Relaxed structures from a DFT study of the aqueous cleavage of the Si-O bond of SiF2-O in the ring SiF2O(SiH2O)4 (a cluster model of SiO2) by F⁻; 3 further explicit waters

They can include metastable forms and fragments. Learned potentials proposed many of the starting structures.

The reactants' complex (3 F, 14 H, 8 O and 5 Si atoms, charge -1, singlet), relaxed in B3LYP-D4 in a continuum of water:
30
pbc="F F F"
F -3.531 -0.773 1.67
Si -2.228 -0.127 0.969
F -2.437 1.41 1.342
O -0.988 -0.808 1.704
Si 0.239 -1.065 2.757
O 1.672 -0.947 1.994
Si 2.638 -0.758 0.691
O 1.936 -1.405 -0.641
Si 0.742 -2.364 -1.222
O -0.374 -1.475 -2.013
Si -1.766 -0.625 -2.076
O -2.436 -0.474 -0.58
F -0.255 1.131 -0.202
O -1.511 3.241 -1.162
O 0.684 2.447 1.84
O 1.479 1.428 -2.145
H 0.095 -2.441 3.272
H 0.178 -0.063 3.837
H 3.895 -1.485 0.959
H 2.889 0.674 0.451
H 1.345 -3.288 -2.2
H 0.103 -3.08 -0.098
H -1.534 0.691 -2.689
H -2.74 -1.408 -2.863
H -1.064 2.434 -0.799
H -1.816 2.971 -2.04
H 1.647 2.364 1.8
H 0.353 1.925 1.061
H 0.832 1.283 -1.405
H 1.952 0.586 -2.212

The products' complex (3 F, 14 H, 8 O and 5 Si atoms, charge -1, singlet), relaxed in B3LYP-D4 in a continuum of water:
30
pbc="F F F"
F -0.095 1.808 1.829
Si -0.72 2.003 0.247
F -1.382 2.251 -1.33
O -1.753 0.714 0.447
Si -2.24 -0.202 1.708
O -1.053 -1.204 2.24
Si 0.541 -1.462 2.465
O 1.362 -1.256 1.048
Si 1.355 -1.831 -0.499
O -0.135 -1.69 -1.129
Si -1.413 -1.436 -2.114
O -1.372 0.045 -2.823
F -1.285 3.484 0.668
O 2.971 1.123 1.041
O 1.278 1.273 -3.094
O 0.781 1.873 -0.44
H -3.346 -1.057 1.236
H -2.677 0.649 2.836
H 1.11 -0.505 3.431
H 0.699 -2.86 2.914
H 2.331 -1.029 -1.255
H 1.718 -3.264 -0.466
H -2.638 -1.62 -1.311
H -1.349 -2.398 -3.234
H -1.479 0.852 -2.267
H 2.584 0.242 1.207
H 3.048 1.528 1.918
H 0.471 0.764 -3.288
H 1.536 1.682 0.165
H 1.148 1.525 -2.15

An intermediate (3 F, 14 H, 8 O and 5 Si atoms, charge -1, singlet), relaxed in B3LYP-D4 in a continuum of water:
30
pbc="F F F"
F -2.226 -2.079 -1.639
Si -0.809 -1.141 -1.9
F -0.727 -1.761 -3.413
O -0.065 -1.942 -0.651
Si 1.468 -2.158 -0.139
O 2.126 -0.761 0.45
Si 2.99 0.539 -0.073
O 2.062 1.882 -0.054
Si 0.792 2.762 0.468
O -0.617 2.103 -0.072
Si -1.442 1.838 -1.482
O -1.692 0.239 -1.655
F 0.616 -0.242 -2.223
O -3.141 -1.724 0.926
O -1.646 0.341 2.029
O 0.82 -0.377 3.058
H 2.322 -2.648 -1.242
H 1.424 -3.107 0.988
H 3.468 0.305 -1.448
H 4.105 0.735 0.874
H 0.941 4.123 -0.082
H 0.728 2.751 1.941
H -0.67 2.414 -2.603
H -2.766 2.475 -1.353
H -2.975 -2.545 1.414
H -2.85 -1.915 0.01
H -2.149 -0.393 1.605
H -1.382 0.931 1.3
H 1.366 -0.496 2.262
H -0.072 -0.151 2.702

An intermediate (3 F, 14 H, 8 O and 5 Si atoms, charge -1, singlet), relaxed in B3LYP-D4 in a continuum of water:
30
pbc="F F F"
F 2.517 0.83 1.483
Si 1.138 -0.141 1.429
F 2.066 -1.538 1.787
O 1.255 -0.504 -0.267
Si 2.261 -1.509 -1.046
O 2.113 -1.204 -2.666
Si 1.219 -0.328 -3.716
O -0.37 -0.396 -3.319
Si -1.513 -0.349 -2.149
O -1.356 0.98 -1.218
Si -0.32 1.903 -0.324
O 0.074 1.208 1.09
F 0.827 0.046 3.079
O -1.589 2.04 3.059
O -2.509 -0.504 2.812
O -0.416 -1.331 1.465
H 3.684 -1.287 -0.705
H 1.897 -2.931 -0.851
H 1.653 1.085 -3.692
H 1.376 -0.919 -5.058
H -2.827 -0.283 -2.816
H -1.406 -1.568 -1.316
H -1.071 3.138 -0.004
H 0.858 2.228 -1.156
H -0.878 1.786 2.416
H -1.132 2.188 3.901
H -3.314 -0.498 2.271
H -2.293 0.451 2.974
H -0.709 -1.586 0.575
H -1.235 -1.006 1.961

An intermediate (3 F, 14 H, 8 O and 5 Si atoms, charge -1, singlet), relaxed in B3LYP-D4 in a continuum of water:
30
pbc="F F F"
F -1.338 -0.786 -0.041
Si 0.077 -0.811 -0.995
F -0.868 -0.438 -2.346
O 1.056 -0.909 0.433
Si 1.322 -1.961 1.621
O -0.067 -2.569 2.27
Si -1.611 -2.245 2.688
O -1.824 -0.65 2.99
Si -1.843 0.907 2.499
O -0.358 1.38 1.997
Si 0.61 1.852 0.772
O 0.143 1.139 -0.662
F -0.064 -2.482 -1.212
O -0.12 2.662 -2.712
O 1.621 1.084 -4.01
O 1.486 -0.656 -2.015
H 2.063 -1.26 2.696
H 2.095 -3.138 1.159
H -2.54 -2.703 1.637
H -1.881 -2.953 3.957
H -2.173 1.716 3.69
H -2.841 1.109 1.431
H 2.008 1.561 1.118
H 0.423 3.301 0.536
H -0.028 1.744 -1.471
H -1.003 2.623 -3.11
H 1.582 0.391 -3.286
H 0.475 2.15 -3.326
H 2.302 -0.698 -1.5
H 1.299 0.64 -4.808

An intermediate (3 F, 14 H, 8 O and 5 Si atoms, charge -1, singlet), relaxed in B3LYP-D4 in a continuum of water:
30
pbc="F F F"
F 0.036 1.32 2.972
Si 0.081 -0.02 1.947
F -0.657 -1.051 3.06
O 1.073 1.207 0.692
Si 1.568 0.84 -0.857
O 0.309 0.576 -1.862
Si -0.929 -0.337 -2.409
O -0.476 -1.9 -2.581
Si -0.441 -3.38 -1.869
O 0.686 -3.425 -0.688
Si 1.106 -2.612 0.691
O 0.283 -1.213 0.697
F 1.625 -0.409 2.571
O 0.613 3.721 1.084
O -1.985 3.089 0.82
O -1.412 0.53 1.248
H 2.252 2.057 -1.339
H 2.472 -0.317 -0.83
H -2.062 -0.259 -1.462
H -1.299 0.177 -3.74
H -0.06 -4.363 -2.899
H -1.778 -3.663 -1.302
H 2.572 -2.432 0.629
H 0.748 -3.472 1.842
H 0.943 2.2 0.89
H 0.94 4.26 0.347
H -0.37 3.646 0.947
H -2.318 3.165 -0.086
H -1.719 -0.046 0.535
H -1.8 2.113 0.952

A reactant or product on its own (2 F, 8 H, 5 O and 5 Si atoms, singlet), relaxed in B3LYP-D4 in a continuum of water:
20
pbc="F F F"
F -0.097 -2.881 -2.501
Si 0.026 -1.6 -1.564
F 1.368 -0.873 -2.027
O 0.161 -2.073 -0.049
Si 0.68 -1.972 1.514
O 1.73 -0.728 1.64
Si 2.09 0.814 1.212
O 0.857 1.422 0.323
Si -0.479 2.358 0.187
O -1.751 1.401 -0.208
Si -2.408 0.358 -1.279
O -1.222 -0.645 -1.842
H 1.383 -3.221 1.849
H -0.504 -1.734 2.358
H 3.304 0.798 0.377
H 2.263 1.61 2.443
H -0.253 3.339 -0.892
H -0.782 2.997 1.482
H -3.423 -0.448 -0.58
H -2.944 1.081 -2.444

A reactant or product on its own (3 F, 9 H, 5 O and 5 Si atoms, singlet), relaxed in B3LYP-D4 in a continuum of water:
22
pbc="F F F"
O 3.588 0.944 -0.304
Si 2.368 0.528 0.721
O 1.197 -0.334 -0.057
Si 0.921 -1.821 -0.707
O -0.607 -2.269 -0.357
Si -2.127 -2.028 0.185
O -2.199 -0.646 1.064
Si -1.656 0.802 1.561
O -1.18 1.676 0.234
Si -0.756 1.827 -1.278
F 0.741 2.314 -1.451
F -0.931 0.483 -2.101
F -1.649 2.915 -2.007
H 3.425 1.61 -0.99
H 3.002 -0.322 1.746
H 1.715 1.722 1.285
H 1.852 -2.794 -0.1
H 1.081 -1.75 -2.171
H -2.502 -3.152 1.063
H -3.036 -1.898 -0.97
H -0.489 0.65 2.445
H -2.76 1.544 2.189
